Relaxed structures from a DFT study of CO adsorbed on Ru(0001)

They can include metastable forms and reference structures, such as a clean host or a free molecule. Learned potentials proposed many of the starting structures, and made any amorphous part.

A slab (CORu64), relaxed in rev-vdW-DF2 with the first 32 atoms held:
66
Lattice="10.8425 0 0 -5.4212 9.3898 0 0 0 22.5" pbc="T T F"
Ru 0 1.565 6
Ru 2.711 1.565 6
Ru 5.421 1.565 6
Ru 8.132 1.565 6
Ru -1.355 3.912 6
Ru 1.355 3.912 6
Ru 4.066 3.912 6
Ru 6.777 3.912 6
Ru -2.711 6.26 6
Ru 0 6.26 6
Ru 2.711 6.26 6
Ru 5.421 6.26 6
Ru -4.066 8.607 6
Ru -1.355 8.607 6
Ru 1.355 8.607 6
Ru 4.066 8.607 6
Ru 1.355 0.783 8.138
Ru 4.066 0.783 8.138
Ru 6.777 0.783 8.138
Ru 9.487 0.783 8.138
Ru 0 3.13 8.138
Ru 2.711 3.13 8.138
Ru 5.421 3.13 8.138
Ru 8.132 3.13 8.138
Ru -1.355 5.477 8.138
Ru 1.355 5.477 8.138
Ru 4.066 5.477 8.138
Ru 6.777 5.477 8.138
Ru -2.711 7.825 8.138
Ru 0 7.825 8.138
Ru 2.711 7.825 8.138
Ru 5.421 7.825 8.138
Ru 0.001 1.564 10.265
Ru 2.718 1.559 10.268
Ru 5.434 1.564 10.264
Ru 8.139 1.555 10.253
Ru -1.343 3.911 10.253
Ru 1.362 3.907 10.277
Ru 4.073 3.906 10.278
Ru 6.778 3.912 10.252
Ru -2.704 6.249 10.263
Ru 0.006 6.256 10.277
Ru 2.718 6.256 10.271
Ru 5.43 6.257 10.278
Ru -4.057 8.604 10.268
Ru -1.351 8.605 10.268
Ru 1.362 8.604 10.277
Ru 4.074 8.605 10.277
Ru 1.356 0.782 12.331
Ru 4.072 0.783 12.332
Ru 6.773 0.761 12.331
Ru 9.498 0.762 12.329
Ru 0.023 3.131 12.329
Ru 2.713 3.123 12.331
Ru 5.406 3.131 12.33
Ru -1.338 5.492 12.331
Ru 1.358 5.475 12.335
Ru 4.071 5.475 12.333
Ru 6.769 5.49 12.33
Ru -2.708 7.819 12.332
Ru -0.001 7.826 12.328
Ru 2.714 7.824 12.335
Ru 5.429 7.827 12.331
Ru 8.135 3.128 12.455
C 8.149 3.129 14.343
O 8.159 3.129 15.501

A slab (CORu64), relaxed in rev-vdW-DF2 with the first 32 atoms held:
66
Lattice="10.8425 0 0 -5.4212 9.3898 0 0 0 22.5" pbc="T T F"
Ru 0 1.565 6
Ru 2.711 1.565 6
Ru 5.421 1.565 6
Ru 8.132 1.565 6
Ru -1.355 3.912 6
Ru 1.355 3.912 6
Ru 4.066 3.912 6
Ru 6.777 3.912 6
Ru -2.711 6.26 6
Ru 0 6.26 6
Ru 2.711 6.26 6
Ru 5.421 6.26 6
Ru -4.066 8.607 6
Ru -1.355 8.607 6
Ru 1.355 8.607 6
Ru 4.066 8.607 6
Ru 1.355 0.783 8.138
Ru 4.066 0.783 8.138
Ru 6.777 0.783 8.138
Ru 9.487 0.783 8.138
Ru 0 3.13 8.138
Ru 2.711 3.13 8.138
Ru 5.421 3.13 8.138
Ru 8.132 3.13 8.138
Ru -1.355 5.477 8.138
Ru 1.355 5.477 8.138
Ru 4.066 5.477 8.138
Ru 6.777 5.477 8.138
Ru -2.711 7.825 8.138
Ru 0 7.825 8.138
Ru 2.711 7.825 8.138
Ru 5.421 7.825 8.138
Ru 0.006 1.56 10.266
Ru 2.718 1.561 10.266
Ru 5.428 1.556 10.271
Ru 8.139 1.56 10.266
Ru -1.349 3.909 10.265
Ru 1.362 3.909 10.266
Ru 4.077 3.911 10.269
Ru 6.777 3.909 10.266
Ru -2.707 6.261 10.266
Ru 0.008 6.256 10.266
Ru 2.721 6.258 10.267
Ru 5.428 6.256 10.274
Ru -4.059 8.598 10.269
Ru -1.344 8.607 10.271
Ru 1.358 8.605 10.273
Ru 4.073 8.599 10.267
Ru 1.357 0.777 12.327
Ru 4.064 0.783 12.33
Ru 6.786 0.785 12.331
Ru 9.492 0.776 12.327
Ru 0 3.13 12.327
Ru 2.716 3.132 12.327
Ru 5.423 3.097 12.329
Ru 8.131 3.136 12.326
Ru -1.361 5.475 12.326
Ru 1.363 5.477 12.327
Ru -2.681 7.84 12.329
Ru 0.003 7.815 12.331
Ru 2.689 7.837 12.329
Ru 4.028 5.455 12.396
Ru 6.815 5.455 12.395
Ru 5.422 7.869 12.396
C 5.448 6.244 13.773
O 5.407 6.267 14.967

A slab (CORu64), relaxed in rev-vdW-DF2 with the first 32 atoms held:
66
Lattice="10.8425 0 0 -5.4212 9.3898 0 0 0 22.5" pbc="T T F"
Ru 0 1.565 6
Ru 2.711 1.565 6
Ru 5.421 1.565 6
Ru 8.132 1.565 6
Ru -1.355 3.912 6
Ru 1.355 3.912 6
Ru 4.066 3.912 6
Ru 6.777 3.912 6
Ru -2.711 6.26 6
Ru 0 6.26 6
Ru 2.711 6.26 6
Ru 5.421 6.26 6
Ru -4.066 8.607 6
Ru -1.355 8.607 6
Ru 1.355 8.607 6
Ru 4.066 8.607 6
Ru 1.355 0.783 8.138
Ru 4.066 0.783 8.138
Ru 6.777 0.783 8.138
Ru 9.487 0.783 8.138
Ru 0 3.13 8.138
Ru 2.711 3.13 8.138
Ru 5.421 3.13 8.138
Ru 8.132 3.13 8.138
Ru -1.355 5.477 8.138
Ru 1.355 5.477 8.138
Ru 4.066 5.477 8.138
Ru 6.777 5.477 8.138
Ru -2.711 7.825 8.138
Ru 0 7.825 8.138
Ru 2.711 7.825 8.138
Ru 5.421 7.825 8.138
Ru 0.007 1.556 10.268
Ru 2.722 1.564 10.271
Ru 5.424 1.563 10.273
Ru 8.139 1.557 10.267
Ru -1.349 3.908 10.266
Ru 1.363 3.908 10.266
Ru 4.072 3.904 10.271
Ru 6.784 3.907 10.266
Ru -2.704 6.256 10.265
Ru 0.007 6.257 10.266
Ru 2.722 6.258 10.269
Ru 5.422 6.257 10.266
Ru -4.063 8.608 10.266
Ru -1.347 8.604 10.266
Ru 1.366 8.606 10.267
Ru 4.073 8.604 10.274
Ru 1.385 0.798 12.329
Ru 4.068 0.773 12.331
Ru 6.755 0.795 12.329
Ru 0.001 3.123 12.328
Ru 2.709 3.131 12.331
Ru 5.431 3.133 12.331
Ru 8.136 3.123 12.327
Ru 4.067 5.444 12.33
Ru -1.356 5.477 12.327
Ru 1.361 5.479 12.327
Ru 6.776 5.484 12.326
Ru -2.717 7.823 12.327
Ru 0.007 7.825 12.327
Ru 9.488 0.826 12.396
Ru 2.672 7.801 12.396
Ru 5.459 7.803 12.396
C 4.091 8.594 13.774
O 4.049 8.617 14.968

A slab (CORu64), relaxed in rev-vdW-DF2 with the first 32 atoms held:
66
Lattice="10.8425 0 0 -5.4212 9.3898 0 0 0 22.5" pbc="T T F"
Ru 0 1.565 6
Ru 2.711 1.565 6
Ru 5.421 1.565 6
Ru 8.132 1.565 6
Ru -1.355 3.912 6
Ru 1.355 3.912 6
Ru 4.066 3.912 6
Ru 6.777 3.912 6
Ru -2.711 6.26 6
Ru 0 6.26 6
Ru 2.711 6.26 6
Ru 5.421 6.26 6
Ru -4.066 8.607 6
Ru -1.355 8.607 6
Ru 1.355 8.607 6
Ru 4.066 8.607 6
Ru 1.355 0.783 8.138
Ru 4.066 0.783 8.138
Ru 6.777 0.783 8.138
Ru 9.487 0.783 8.138
Ru 0 3.13 8.138
Ru 2.711 3.13 8.138
Ru 5.421 3.13 8.138
Ru 8.132 3.13 8.138
Ru -1.355 5.477 8.138
Ru 1.355 5.477 8.138
Ru 4.066 5.477 8.138
Ru 6.777 5.477 8.138
Ru -2.711 7.825 8.138
Ru 0 7.825 8.138
Ru 2.711 7.825 8.138
Ru 5.421 7.825 8.138
Ru 0.005 1.556 10.247
Ru -2.709 6.26 10.246
Ru 2.721 6.261 10.247
Ru 2.715 1.56 10.265
Ru 5.427 1.562 10.265
Ru 8.142 1.561 10.265
Ru -1.347 3.91 10.278
Ru 1.36 3.91 10.275
Ru 4.073 3.912 10.265
Ru 6.784 3.911 10.264
Ru 0.006 6.254 10.278
Ru 5.429 6.256 10.276
Ru -4.058 8.602 10.276
Ru -1.35 8.602 10.264
Ru 1.364 8.602 10.265
Ru 4.072 8.604 10.271
Ru 1.362 0.786 12.327
Ru 4.065 0.781 12.326
Ru 6.779 0.782 12.324
Ru 9.486 0.783 12.329
Ru 2.735 3.116 12.328
Ru 5.422 3.132 12.326
Ru 8.115 3.116 12.33
Ru 4.067 5.471 12.327
Ru 6.778 5.469 12.328
Ru -2.702 7.829 12.329
Ru 0.004 7.847 12.33
Ru 2.71 7.827 12.329
Ru 5.424 7.824 12.332
Ru 0.003 3.118 12.391
Ru -1.364 5.483 12.386
Ru 1.369 5.483 12.388
C 0.001 4.696 13.841
O 0.003 4.703 15.029
